Relaxed crystal structures

Ba2Y3S6 (C2/m), relaxed in r2SCAN+rVV10:
{"group": "C2/m", "cell": {"a": 6.944, "b": 12.012, "c": 7.59, "beta": 107.64}, "sites": [["Ba", "4g", 0, 0.1675, 0], ["Y", "2c", 0, 0, 0.5], ["Y", "4h", 0, 0.3351, 0.5], ["S", "4i", 0.2623, 0, 0.2889], ["S", "8j", 0.2352, 0.1671, 0.7086]]}

La4As3S (R-3m), relaxed in r2SCAN+rVV10:
{"group": "R-3m", "cell": {"a": 4.326, "c": 42.028}, "sites": [["S", "3a", 0, 0, 0], ["As", "3b", 0, 0, 0.5], ["As", "6c", 0, 0, 0.2522], ["La", "6c", 0, 0, 0.1245], ["La", "6c", 0, 0, 0.3741]]}
